Relaxed surfaces of Ni4Pd (Cm)

Miller indices refer to the conventional cell with roughly a = 10.7 Å, b = 3.6 Å, c = 9.1 Å, beta = 101.4°. A slab's termination, or an adsorbate's site, needn't be the most stable one. Unless it was free, the lattice is the bulk crystal's, which may come from another functional.

A (001) slab (24 Ni and 6 Pd atoms, net moment 20.4 μB), relaxed in r2SCAN+rVV10 with the first 12 atoms held:
30
Lattice="3.5799 0 0 -1.7899 5.356 0 0 0 30.1459" pbc="T T F"
Ni 0 0.001 12.343
Ni 1.79 1.822 12.331
Ni 0 3.635 12.36
Pd 0 1.8 14.104
Ni 1.79 3.685 14.113
Ni 0 5.342 14.095
Pd 0 3.692 16.033
Ni 0 0.023 16.055
Pd 1.79 1.748 16.083
Ni 1.79 0.025 17.915
Ni 0 1.796 17.902
Ni 1.79 3.634 17.896
Pd 1.79 0.136 7.121
Pd 1.79 3.493 7.117
Ni 0 1.816 7.394
Ni 0 0.024 8.986
Ni 1.79 1.817 9.026
Ni 0 3.613 8.986
Ni 1.79 0.03 10.669
Ni 0 1.822 10.678
Ni 1.79 3.603 10.666
Ni 0 0.033 19.576
Ni 1.79 1.826 19.563
Ni 0 3.595 19.567
Ni 0 1.809 21.246
Ni 1.79 3.61 21.243
Ni 1.79 0.034 21.263
Ni 1.79 1.895 22.872
Ni 0 3.528 22.871
Pd 0 0.033 23.096

A (312) slab (60 Ni and 15 Pd atoms, net moment 53.3 μB), relaxed in r2SCAN+rVV10 with the first 15 atoms held:
75
Lattice="7.5843 0 0 -3.7768 10.9109 0 0 0 22.7086" pbc="T T F"
Ni 5.088 1.44 11.298
Ni 0.052 1.453 11.332
Ni 2.535 1.465 11.285
Pd -1.244 3.627 11.283
Ni 1.355 3.593 11.346
Ni 3.792 3.631 11.261
Pd 2.627 5.888 11.432
Ni 5.085 5.946 11.388
Pd -0.014 5.994 11.369
Ni -1.23 8.193 11.436
Ni 1.288 8.189 11.42
Ni 3.853 8.162 11.447
Ni -2.49 10.269 11.363
Ni 0.045 10.279 11.378
Ni 2.572 10.26 11.363
Pd 3.818 6.523 7.077
Pd -2.516 8.93 7.149
Ni -0.008 4.344 7.223
Ni 2.593 4.32 7.241
Ni 1.253 6.542 7.183
Pd 0.115 8.824 7.201
Ni 0.008 0.186 7.343
Ni 2.578 0.179 7.339
Ni 3.829 2.236 7.317
Ni 6.348 2.246 7.328
Ni 1.308 2.256 7.327
Ni 5.127 4.349 7.272
Ni -1.153 6.509 7.268
Ni 2.586 8.974 7.277
Ni 5.106 0.168 7.352
Ni -1.258 5.109 9.225
Pd 1.288 5.09 9.239
Ni 1.299 0.795 9.317
Ni 3.822 0.804 9.324
Ni 6.354 0.801 9.34
Ni 0.042 2.892 9.269
Ni 2.578 2.91 9.296
Ni 5.063 2.922 9.262
Ni 3.874 5.077 9.261
Pd -2.439 7.371 9.338
Ni 0.037 7.417 9.288
Pd 2.533 7.442 9.275
Ni -1.195 9.603 9.343
Ni 3.834 9.628 9.333
Ni 1.292 9.623 9.352
Ni 0.014 0.03 13.367
Ni 2.54 0.003 13.378
Ni 5.103 0.011 13.373
Ni 6.387 2.148 13.436
Ni 1.265 2.171 13.377
Pd 3.797 2.185 13.373
Pd 5.047 4.504 13.448
Ni -2.493 8.829 13.418
Ni 0.043 8.821 13.399
Ni 2.564 8.822 13.39
Pd 0.092 4.421 13.494
Ni 2.555 4.466 13.484
Ni -1.246 6.724 13.461
Ni 1.32 6.701 13.48
Ni 3.83 6.722 13.471
Ni 3.858 0.647 15.407
Ni 6.305 0.686 15.382
Ni -2.491 7.38 15.421
Ni 0.035 7.377 15.405
Ni 2.56 7.401 15.425
Ni -1.194 9.46 15.38
Ni 1.307 9.487 15.367
Ni 3.792 9.464 15.368
Pd 1.276 0.705 15.503
Ni 0.01 2.94 15.495
Ni -1.215 5.282 15.514
Ni 1.314 5.313 15.514
Ni 3.785 5.31 15.494
Pd 5.153 2.948 15.644
Pd 2.492 3.076 15.594

A (31-3) slab (60 Ni and 15 Pd atoms, net moment 53.2 μB), relaxed in r2SCAN+rVV10 with the first 15 atoms held:
75
Lattice="7.5843 0 0 -1.2812 10.9099 0 0 0 22.7223" pbc="T T F"
Ni 2.531 5.964 11.313
Pd 5.017 5.963 11.262
Ni 1.265 8.213 11.267
Ni 3.783 8.197 11.266
Ni 6.349 8.214 11.301
Ni 0.006 10.308 11.339
Ni 5.056 10.291 11.343
Ni 0.019 1.469 11.417
Ni 2.567 1.505 11.416
Ni 5.05 1.465 11.389
Ni 3.773 3.619 11.397
Pd 6.321 3.639 11.407
Pd 0.073 5.987 11.382
Ni 2.533 10.289 11.352
Ni 1.335 3.686 11.461
Pd 2.476 3.065 7.039
Pd 3.807 0.729 7.213
Ni 0.007 2.927 7.2
Pd 5.144 3.06 7.163
Ni 1.272 5.334 7.199
Ni 3.838 5.337 7.223
Ni 6.302 5.337 7.193
Ni 1.232 0.697 7.293
Ni 6.401 0.74 7.341
Ni 0.007 7.415 7.305
Ni 2.538 7.417 7.29
Ni 5.068 7.429 7.289
Ni 1.234 9.49 7.333
Ni 3.836 9.498 7.343
Ni 6.318 9.531 7.347
Pd -0.028 4.489 9.188
Ni 5.067 4.485 9.222
Ni 3.795 6.746 9.23
Ni 6.321 6.736 9.233
Ni 0 0.034 9.345
Ni 2.568 0.035 9.34
Ni 5.087 0.064 9.339
Pd 1.287 2.191 9.335
Ni 3.864 2.227 9.342
Ni 6.301 2.183 9.295
Pd 2.603 4.505 9.308
Ni 1.292 6.752 9.258
Ni 5.065 8.849 9.325
Ni 0.001 8.853 9.305
Ni 2.541 8.859 9.301
Ni 1.282 0.83 13.387
Ni 3.804 0.821 13.394
Ni 6.339 0.833 13.376
Ni 2.522 2.927 13.423
Ni 5.064 2.922 13.449
Ni 0.038 2.959 13.442
Ni -0.001 7.431 13.441
Pd 2.475 7.429 13.36
Pd 5.111 7.453 13.444
Ni 1.237 9.632 13.372
Ni 6.336 9.647 13.363
Ni 3.801 9.655 13.381
Ni 1.241 5.107 13.474
Pd 3.783 5.105 13.451
Ni 6.376 5.152 13.508
Ni -0.009 0.194 15.36
Ni 2.543 0.203 15.374
Ni 5.099 0.202 15.37
Ni 1.272 2.265 15.395
Ni 3.803 2.276 15.387
Ni 6.337 2.27 15.382
Ni 5.051 8.961 15.442
Ni 2.516 4.336 15.478
Ni -0.018 4.355 15.465
Ni 5.112 4.396 15.471
Ni 6.301 6.545 15.487
Ni 3.862 6.602 15.531
Pd -0.072 8.892 15.518
Pd 1.261 6.524 15.611
Pd 2.598 8.931 15.576

A (100) slab (24 Ni and 6 Pd atoms, net moment 20.9 μB), relaxed in r2SCAN+rVV10 with the first 12 atoms held:
30
Lattice="3.5799 0 0 0 9.071 0 0 0 24.4205" pbc="T T F"
Ni 1.79 0.927 10.285
Ni 0 8.387 10.607
Pd 1.79 6.643 10.935
Pd 0 4.693 11.274
Ni 1.79 2.919 11.679
Ni 0 1.301 12.029
Ni 1.79 8.715 12.391
Ni 0 7.007 12.786
Pd 1.79 5.125 13.171
Ni 0 3.288 13.481
Ni 1.79 1.644 13.773
Ni 0 0 14.076
Ni 0 7.623 7.332
Pd 0 4.073 7.747
Ni 1.79 5.979 7.655
Ni 1.79 2.256 8.308
Ni 0 0.627 8.59
Ni 1.79 8.09 8.804
Ni 0 6.236 9.164
Ni 1.79 4.332 9.502
Ni 0 2.596 9.921
Ni 1.79 7.332 14.473
Ni 0 5.519 14.894
Ni 1.79 3.644 15.173
Ni 0 1.911 15.51
Ni 1.79 0.336 15.748
Pd 0 7.733 16.276
Ni 0 3.918 16.744
Pd 1.79 5.711 16.685
Ni 1.79 2.339 17.061
